Relaxed surfaces of Nd7DySe8 (Fm-3m)

Miller indices refer to the conventional cell with roughly a = 11.8 Å. A slab's termination, or an adsorbate's site, needn't be the most stable one. Unless it was free, the lattice is the bulk crystal's, which may come from another functional.

A (100) slab (2 Dy, 14 Nd and 16 Se atoms), relaxed in r2SCAN+rVV10 with the first 16 atoms held:
32
Lattice="8.3681 0 0 0 8.3681 0 0 0 24.4603" pbc="T T F"
Nd 0 0 10.783
Nd 4.184 0 10.783
Se 2.138 2.138 10.783
Se 6.23 2.138 10.783
Nd 0 4.184 10.783
Dy 4.184 4.184 10.783
Se 2.138 6.23 10.783
Se 6.23 6.23 10.783
Se 4.184 0 13.742
Nd 2.092 2.092 13.742
Nd 6.276 2.092 13.742
Se 0 4.184 13.742
Se 4.184 4.184 13.677
Nd 2.092 6.276 13.742
Nd 6.276 6.276 13.742
Se 0 0 13.806
Se 0 0 7.632
Se 4.184 0 7.64
Se 0 4.184 7.64
Se 4.184 4.184 7.791
Nd 2.068 2.068 7.976
Nd 6.3 2.068 7.976
Nd 2.068 6.3 7.976
Nd 6.3 6.3 7.976
Dy 0 0 16.513
Nd 4.184 0 16.549
Nd 0 4.184 16.549
Nd 4.184 4.184 16.512
Se 2.043 2.043 16.865
Se 6.325 2.043 16.865
Se 2.043 6.325 16.865
Se 6.325 6.325 16.865

A (100) slab (2 Dy, 14 Nd and 16 Se atoms), relaxed in RPBE with the first 16 atoms held:
32
Lattice="8.4946 0 0 0 8.4946 0 0 0 24.5938" pbc="T T F"
Nd 0 0 10.827
Nd 4.247 0 10.827
Se 2.169 2.169 10.827
Se 6.326 2.169 10.827
Nd 0 4.247 10.827
Dy 4.247 4.247 10.827
Se 2.169 6.326 10.827
Se 6.326 6.326 10.827
Se 4.247 0 13.831
Nd 2.124 2.124 13.831
Nd 6.371 2.124 13.831
Se 0 4.247 13.831
Se 4.247 4.247 13.767
Nd 2.124 6.371 13.831
Nd 6.371 6.371 13.831
Se 0 0 13.894
Se 0 0 7.613
Se 4.247 0 7.622
Se 0 4.247 7.622
Se 4.247 4.247 7.772
Nd 2.096 2.096 7.996
Nd 6.399 2.096 7.996
Nd 2.096 6.399 7.996
Nd 6.399 6.399 7.996
Dy 0 0 16.629
Nd 4.247 4.247 16.624
Nd 4.247 0 16.662
Nd 0 4.247 16.662
Se 2.075 2.075 17.016
Se 6.419 2.075 17.016
Se 2.075 6.419 17.016
Se 6.419 6.419 17.016

A (100) slab (2 Dy, 14 Nd and 16 Se atoms), relaxed in RPBE with the first 16 atoms held:
32
Lattice="8.4946 0 0 0 8.4946 0 0 0 24.5938" pbc="T T F"
Se 2.075 2.075 6.328
Se 6.419 2.075 6.328
Se 2.075 6.419 6.328
Se 6.419 6.419 6.328
Dy 0 0 6.715
Nd 4.247 0 6.682
Nd 0 4.247 6.682
Nd 4.247 4.247 6.72
Se 0 0 9.449
Se 4.247 0 9.513
Nd 2.124 2.124 9.513
Nd 6.371 2.124 9.513
Se 0 4.247 9.513
Nd 2.124 6.371 9.513
Nd 6.371 6.371 9.513
Se 4.247 4.247 9.577
Se 2.168 2.168 12.465
Se 6.326 2.168 12.465
Dy 4.247 4.247 12.514
Se 2.168 6.326 12.465
Se 6.326 6.326 12.465
Nd 4.247 0 12.635
Nd 0 4.247 12.635
Nd 0 0 12.694
Nd 2.086 2.086 15.323
Nd 6.408 2.086 15.323
Nd 2.086 6.408 15.323
Nd 6.408 6.408 15.323
Se 4.247 4.247 15.538
Se 0 0 15.834
Se 4.247 0 15.763
Se 0 4.247 15.763

A (100) slab with H added as an adsorbate (2 Dy, 1 H, 14 Nd and 16 Se atoms), relaxed in RPBE with the first 16 atoms held:
33
Lattice="8.4946 0 0 0 8.4946 0 0 0 24.5938" pbc="T T F"
Se 0 0 6.363
Se 4.247 0 6.372
Se 0 4.247 6.372
Se 4.247 4.247 6.522
Nd 2.096 2.096 6.746
Nd 6.399 2.096 6.746
Nd 2.096 6.399 6.746
Nd 6.399 6.399 6.746
Nd 0 0 9.577
Nd 4.247 0 9.577
Se 2.169 2.169 9.577
Se 6.326 2.169 9.577
Nd 0 4.247 9.577
Dy 4.247 4.247 9.577
Se 2.169 6.326 9.577
Se 6.326 6.326 9.577
Se 4.247 4.247 12.428
Se 4.247 0 12.533
Se 0 4.247 12.533
Nd 2.148 2.148 12.622
Nd 6.346 2.148 12.622
Nd 2.148 6.346 12.622
Nd 6.346 6.346 12.622
Se 0 0 12.652
Nd 4.247 4.247 15.305
Nd 4.247 0 15.391
Nd 0 4.247 15.391
Dy 0 0 15.728
Se 2.103 2.103 15.718
Se 6.392 2.103 15.718
Se 2.103 6.392 15.718
Se 6.392 6.392 15.718
H 0 0 17.73

A (100) slab with H added as an adsorbate (2 Dy, 1 H, 14 Nd and 16 Se atoms), relaxed in RPBE with the first 16 atoms held:
33
Lattice="8.4946 0 0 0 8.4946 0 0 0 24.5938" pbc="T T F"
Se 0 0 6.363
Se 4.247 0 6.372
Se 0 4.247 6.372
Se 4.247 4.247 6.522
Nd 2.096 2.096 6.746
Nd 6.399 2.096 6.746
Nd 2.096 6.399 6.746
Nd 6.399 6.399 6.746
Nd 0 0 9.577
Nd 4.247 0 9.577
Se 2.169 2.169 9.577
Se 6.326 2.169 9.577
Nd 0 4.247 9.577
Dy 4.247 4.247 9.577
Se 2.169 6.326 9.577
Se 6.326 6.326 9.577
Se 0.025 8.487 12.537
Se 4.209 8.485 12.493
Nd 6.341 2.086 12.61
Nd 2.145 2.154 12.572
Se 4.281 4.239 12.554
Nd 2.143 6.324 12.567
Nd 6.343 6.391 12.61
Se 8.46 4.238 12.662
Nd 4.382 8.482 15.322
Dy 8.371 8.482 15.278
Nd 3.987 4.233 15.538
Se 2.072 1.835 15.576
Nd 0.302 4.234 15.619
Se 2.073 6.632 15.57
Se 6.439 2.153 15.784
Se 6.439 6.315 15.783
H 2.179 4.235 16.945

A (100) slab (2 Dy, 14 Nd and 16 Se atoms), relaxed in RPBE with the first 16 atoms held:
32
Lattice="8.4946 0 0 0 8.4946 0 0 0 24.5938" pbc="T T F"
Se 0 0 6.363
Se 4.247 0 6.372
Se 0 4.247 6.372
Se 4.247 4.247 6.522
Nd 2.096 2.096 6.746
Nd 6.399 2.096 6.746
Nd 2.096 6.399 6.746
Nd 6.399 6.399 6.746
Nd 0 0 9.577
Nd 4.247 0 9.577
Se 2.169 2.169 9.577
Se 6.326 2.169 9.577
Nd 0 4.247 9.577
Dy 4.247 4.247 9.577
Se 2.169 6.326 9.577
Se 6.326 6.326 9.577
Se 4.247 4.247 12.434
Se 4.247 0 12.518
Se 0 4.247 12.518
Se 0 0 12.566
Nd 2.149 2.149 12.667
Nd 6.346 2.149 12.667
Nd 2.149 6.346 12.667
Nd 6.346 6.346 12.667
Dy 0 0 15.321
Nd 4.247 4.247 15.327
Nd 4.247 0 15.367
Nd 0 4.247 15.367
Se 2.072 2.072 15.791
Se 6.422 2.072 15.791
Se 2.072 6.422 15.791
Se 6.422 6.422 15.791
